Relaxed surfaces of RuFe2Co (Fm-3m)

Miller indices refer to the conventional cell with roughly a = 5.8 Å. A slab's termination, or an adsorbate's site, needn't be the most stable one. Unless it was free, the lattice is the bulk crystal's, which may come from another functional.

A (110) slab (5 Co, 10 Fe and 5 Ru atoms, net moment 44.5 μB), relaxed in RPBE:
20
Lattice="4.1792 0 0 0 5.9103 0 0 0 22.7785" pbc="T T F"
Ru 0 0 7.24
Fe 2.09 1.498 7.228
Fe 2.09 4.412 7.228
Co 0 2.955 7.363
Co 2.09 0 9.292
Fe 0 1.461 9.289
Ru 2.09 2.955 9.301
Fe 0 4.449 9.289
Ru 0 0 11.389
Fe 2.09 1.477 11.389
Co 0 2.955 11.389
Fe 2.09 4.434 11.389
Co 2.09 0 13.486
Fe 0 1.461 13.489
Ru 2.09 2.955 13.477
Fe 0 4.449 13.489
Co 0 2.955 15.415
Ru 0 0 15.538
Fe 2.09 1.498 15.551
Fe 2.09 4.412 15.551

A (110) slab with N added as an adsorbate (10 Co, 20 Fe, 1 N and 10 Ru atoms, net moment 86.8 μB), relaxed in RPBE with the first 24 atoms held:
41
Lattice="4.1792 5.9103 0 -4.1792 5.9103 0 0 0 22.7785" pbc="T T F"
Ru 0 0 5.99
Fe -2.09 4.412 5.978
Fe 2.09 4.412 5.978
Ru 0 5.91 5.99
Fe -2.09 7.408 5.978
Fe 2.09 7.408 5.978
Co 0 2.955 6.113
Co 0 8.866 6.113
Fe 0 1.461 8.039
Fe 0 4.449 8.039
Co -2.09 5.91 8.042
Co 2.09 5.91 8.042
Fe 0 7.371 8.039
Fe 0 10.36 8.039
Ru -2.09 2.955 8.051
Ru 2.09 2.955 8.051
Ru 0 0 10.139
Co 0 2.955 10.139
Fe -2.09 4.434 10.139
Fe 2.09 4.434 10.139
Ru 0 5.91 10.139
Fe -2.09 7.387 10.139
Fe 2.09 7.387 10.139
Co 0 8.866 10.139
Fe 0.007 1.464 12.24
Ru 2.089 2.977 12.233
Fe -0.009 4.446 12.24
Co -2.09 5.91 12.175
Fe -0.009 7.375 12.24
Ru 2.089 8.843 12.233
Fe 0.007 10.356 12.24
Co 2.088 5.91 12.253
Co -0.002 2.954 14.147
Co -0.002 8.866 14.147
Fe 2.089 4.484 14.325
Ru -4.021 5.91 14.265
Ru -0.157 5.91 14.265
Fe 2.089 7.337 14.325
Fe -2.09 4.117 14.437
Fe -2.09 7.704 14.437
N -2.089 5.91 14.954

A (110) slab with O added as an adsorbate (10 Co, 20 Fe, 1 O and 10 Ru atoms, net moment 87.7 μB), relaxed in RPBE with the first 24 atoms held:
41
Lattice="4.1792 5.9103 0 -4.1792 5.9103 0 0 0 22.7785" pbc="T T F"
Ru 0 0 5.99
Fe -2.09 4.412 5.978
Fe 2.09 4.412 5.978
Ru 0 5.91 5.99
Fe -2.09 7.408 5.978
Fe 2.09 7.408 5.978
Co 0 2.955 6.113
Co 0 8.866 6.113
Fe 0 1.461 8.039
Fe 0 4.449 8.039
Co -2.09 5.91 8.042
Co 2.09 5.91 8.042
Fe 0 7.371 8.039
Fe 0 10.36 8.039
Ru -2.09 2.955 8.051
Ru 2.09 2.955 8.051
Ru 0 0 10.139
Co 0 2.955 10.139
Fe -2.09 4.434 10.139
Fe 2.09 4.434 10.139
Ru 0 5.91 10.139
Fe -2.09 7.387 10.139
Fe 2.09 7.387 10.139
Co 0 8.866 10.139
Fe -0.001 1.457 12.245
Ru -2.085 2.968 12.237
Fe 0.009 4.444 12.228
Co -2.082 5.91 12.214
Co 2.091 5.91 12.226
Fe 0.009 7.377 12.228
Ru -2.085 8.852 12.237
Fe -0.001 10.364 12.245
Co -0.005 2.976 14.144
Co -0.005 8.845 14.144
Fe -2.081 4.385 14.35
Fe 2.106 4.418 14.297
Ru 0.071 5.91 14.257
Ru 4.129 5.91 14.292
Fe -2.081 7.436 14.35
Fe 2.106 7.403 14.297
O -2.574 5.91 15.412

A (110) slab (10 Co, 20 Fe and 10 Ru atoms, net moment 89.2 μB), relaxed in RPBE with the first 24 atoms held:
40
Lattice="4.1792 5.9103 0 -4.1792 5.9103 0 0 0 22.7785" pbc="T T F"
Ru 0 0 5.99
Fe -2.09 4.412 5.978
Fe 2.09 4.412 5.978
Ru 0 5.91 5.99
Fe -2.09 7.408 5.978
Fe 2.09 7.408 5.978
Co 0 2.955 6.113
Co 0 8.866 6.113
Fe 0 1.461 8.039
Fe 0 4.449 8.039
Co -2.09 5.91 8.042
Co 2.09 5.91 8.042
Fe 0 7.371 8.039
Fe 0 10.36 8.039
Ru -2.09 2.955 8.051
Ru 2.09 2.955 8.051
Ru 0 0 10.139
Co 0 2.955 10.139
Fe -2.09 4.434 10.139
Fe 2.09 4.434 10.139
Ru 0 5.91 10.139
Fe -2.09 7.387 10.139
Fe 2.09 7.387 10.139
Co 0 8.866 10.139
Fe 0 1.46 12.241
Ru -2.089 2.957 12.226
Fe 0.001 4.45 12.24
Co -2.089 5.91 12.239
Co 2.091 5.91 12.239
Fe 0.001 7.371 12.24
Ru -2.089 8.863 12.226
Fe 0 10.361 12.241
Co 0.002 2.955 14.163
Co 0.002 8.866 14.163
Fe -2.088 4.414 14.302
Fe 2.091 4.411 14.3
Ru -4.177 5.91 14.294
Ru 0.001 5.91 14.291
Fe -2.088 7.407 14.302
Fe 2.091 7.41 14.3
